Relaxed structures: Sc2RuGeSi

Films of Sc2RuGeSi with (010) faces were cut to different thicknesses. Each has the bulk's composition, and bare surfaces. Indices refer to the conventional cell of the ordered crystal (C2/m). The in-plane lattice was held at the bulk's, and all atoms relaxed.

Sc2RuGeSi (C2/m), relaxed in PBEsol:
{"group": "C2/m", "cell": {"a": 10.055, "b": 4.038, "c": 9.534, "beta": 117.87}, "sites": [["Ge", "4i", 0.0214, 0.5, 0.3773], ["Ru", "4i", 0.2312, 0.5, 0.8729], ["Sc", "4i", 0.0046, 0, 0.1725], ["Sc", "4i", 0.1824, 0, 0.6132], ["Si", "4i", 0.1393, 0.5, 0.0644]]}

The (010) surface of Sc2RuGeSi (C2/m), 4.0 Å film, relaxed in r2SCAN:
20
Lattice="9.6062 0.0053 0 -4.7325 8.9397 0 0 0 15.0189" pbc="T T F"
Si -0.192 1.269 6.181
Si 5.066 7.676 6.181
Ge 3.581 0.177 6.587
Ge 1.293 8.768 6.587
Sc 2.232 2.65 6.741
Sc -0.837 4.363 6.658
Sc 5.711 4.582 6.658
Sc 2.642 6.295 6.741
Ru 7.191 2.08 6.819
Ru -2.317 6.865 6.819
Ru 0.049 2.395 8.2
Ru 4.825 6.55 8.2
Sc 5.008 1.825 8.278
Sc -0.135 7.12 8.278
Sc 8.077 0.112 8.36
Ge 3.659 4.298 8.432
Ge 1.214 4.647 8.432
Sc -3.204 8.833 8.36
Si 7.432 3.206 8.838
Si -2.559 5.739 8.838

The (010) surface of Sc2RuGeSi (C2/m), 4.0 Å film, relaxed in PBEsol:
20
Lattice="9.5339 0.0013 0 -4.7005 8.8886 0 0 0 15.0189" pbc="T T F"
Si -0.144 1.249 6.204
Si 4.978 7.641 6.204
Ge 3.53 0.198 6.496
Ge 1.303 8.692 6.496
Sc -0.828 4.357 6.694
Sc 5.661 4.533 6.694
Ru 7.152 2.03 6.799
Sc 2.209 2.684 6.792
Sc 2.624 6.206 6.792
Ru -2.319 6.86 6.799
Sc 4.974 1.762 8.227
Ru 0.031 2.416 8.22
Ru 4.802 6.474 8.22
Sc -0.141 7.128 8.227
Sc 8.011 0.088 8.325
Sc -3.178 8.801 8.325
Ge 3.653 4.248 8.523
Ge 1.18 4.642 8.523
Si 7.328 3.196 8.815
Si -2.495 5.693 8.815

The (010) surface of Sc2RuGeSi (C2/m), 6.1 Å film, relaxed in r2SCAN:
30
Lattice="9.6062 0.0053 0 -4.7325 8.9397 0 0 0 17.0378" pbc="T T F"
Si -0.153 1.23 6.395
Si 5.027 7.715 6.395
Ge 3.579 0.152 6.464
Ru 7.268 2.06 6.543
Ru -2.394 6.885 6.543
Ge 1.295 8.793 6.464
Sc -0.807 4.364 6.571
Sc 5.681 4.581 6.571
Sc 2.192 2.661 6.826
Sc 2.682 6.284 6.826
Sc 7.937 0.119 8.519
Sc 4.949 1.616 8.519
Ru -0.068 2.416 8.519
Si 7.168 3.184 8.519
Ge 3.751 4.227 8.519
Ge 1.122 4.718 8.519
Si -2.294 5.761 8.519
Ru 4.942 6.529 8.519
Sc -0.075 7.329 8.519
Sc -3.063 8.826 8.519
Sc 2.192 2.661 10.211
Sc 2.682 6.284 10.211
Ru 7.268 2.06 10.495
Sc -0.807 4.364 10.467
Sc 5.681 4.581 10.467
Ru -2.394 6.885 10.495
Ge 3.579 0.152 10.574
Si -0.153 1.23 10.643
Si 5.027 7.715 10.643
Ge 1.295 8.793 10.574

The (010) surface of Sc2RuGeSi (C2/m), 6.1 Å film, relaxed in PBEsol:
30
Lattice="9.5339 0.0013 0 -4.7005 8.8886 0 0 0 17.0378" pbc="T T F"
Si -0.139 1.224 6.409
Si 4.972 7.666 6.409
Ge 3.535 0.141 6.482
Ru 7.213 2.053 6.547
Ru -2.38 6.837 6.547
Ge 1.298 8.749 6.482
Sc -0.8 4.359 6.571
Sc 5.633 4.531 6.571
Sc 2.176 2.652 6.85
Sc 2.657 6.238 6.85
Sc 7.882 0.102 8.519
Sc 4.906 1.608 8.519
Ru -0.067 2.411 8.519
Si 7.11 3.176 8.519
Ge 3.73 4.198 8.519
Ge 1.103 4.692 8.519
Si -2.276 5.714 8.519
Ru 4.9 6.479 8.519
Sc -0.073 7.282 8.519
Sc -3.048 8.788 8.519
Sc 2.176 2.652 10.188
Sc 2.657 6.238 10.188
Ru 7.213 2.053 10.491
Sc -0.8 4.359 10.467
Sc 5.633 4.531 10.467
Ru -2.38 6.837 10.491
Ge 3.535 0.141 10.556
Si -0.139 1.224 10.629
Si 4.972 7.666 10.629
Ge 1.298 8.749 10.556

The (010) surface of Sc2RuGeSi (C2/m), 8.1 Å film, relaxed in r2SCAN:
40
Lattice="9.6062 0.0053 0 -4.7325 8.9397 0 0 0 19.0567" pbc="T T F"
Si -0.205 1.204 6.305
Si 5.078 7.741 6.305
Ge 3.584 0.145 6.531
Ge 1.29 8.8 6.531
Ru 7.229 2.074 6.603
Sc -0.838 4.425 6.591
Sc 5.712 4.52 6.591
Ru -2.355 6.871 6.603
Sc 2.178 2.65 6.795
Sc 2.696 6.295 6.795
Ru -0.038 2.403 8.365
Ru 4.911 6.542 8.365
Sc 7.959 0.052 8.53
Ge 3.728 4.251 8.468
Ge 1.146 4.694 8.468
Sc -3.085 8.893 8.53
Sc 4.989 1.64 8.561
Si 7.234 3.187 8.605
Si -2.36 5.758 8.605
Sc -0.115 7.305 8.561
Si 0.006 1.288 10.452
Sc 2.251 2.836 10.496
Sc -0.719 4.423 10.527
Sc 5.593 4.522 10.527
Sc 2.622 6.109 10.496
Si 4.867 7.657 10.452
Ge 3.512 0.224 10.589
Ge 1.361 8.721 10.589
Ru 7.278 2.072 10.691
Ru -2.404 6.873 10.691
Sc 5.062 1.825 12.262
Sc -0.189 7.12 12.262
Sc 8.078 0.05 12.466
Ru 0.011 2.401 12.453
Ge 3.656 4.33 12.526
Ge 1.217 4.615 12.526
Ru 4.862 6.544 12.453
Sc -3.204 8.895 12.466
Si 7.445 3.271 12.752
Si -2.571 5.674 12.752

The (010) surface of Sc2RuGeSi (C2/m), 8.1 Å film, relaxed in PBEsol:
40
Lattice="9.5339 0.0013 0 -4.7005 8.8886 0 0 0 19.0567" pbc="T T F"
Si -0.19 1.198 6.305
Si 5.024 7.692 6.305
Ge 3.547 0.139 6.537
Ge 1.286 8.751 6.537
Ru 7.17 2.057 6.625
Sc -0.832 4.446 6.633
Sc 5.665 4.443 6.633
Ru -2.337 6.833 6.625
Sc 2.157 2.652 6.85
Sc 2.677 6.238 6.85
Ru -0.033 2.401 8.355
Ru 4.867 6.489 8.355
Sc 7.903 0.042 8.512
Ge 3.706 4.216 8.519
Ge 1.127 4.674 8.519
Sc -3.07 8.848 8.512
Sc 4.946 1.633 8.552
Si 7.177 3.172 8.628
Si -2.343 5.718 8.628
Sc -0.113 7.257 8.552
Si 0.007 1.274 10.429
Si 4.826 7.616 10.429
Ge 3.477 0.229 10.538
Sc 2.238 2.813 10.504
Sc -0.719 4.403 10.545
Sc 5.553 4.486 10.545
Sc 2.596 6.077 10.504
Ge 1.356 8.661 10.538
Ru 7.217 2.045 10.702
Ru -2.384 6.845 10.702
Sc 5.027 1.793 12.207
Sc -0.194 7.097 12.207
Sc 1.518 0.002 12.424
Ru 0.013 2.389 12.432
Ru 4.82 6.501 12.432
Sc 3.315 8.888 12.424
Ge 3.636 4.307 12.52
Ge 1.197 4.583 12.52
Si 7.374 3.248 12.751
Si -2.541 5.642 12.751
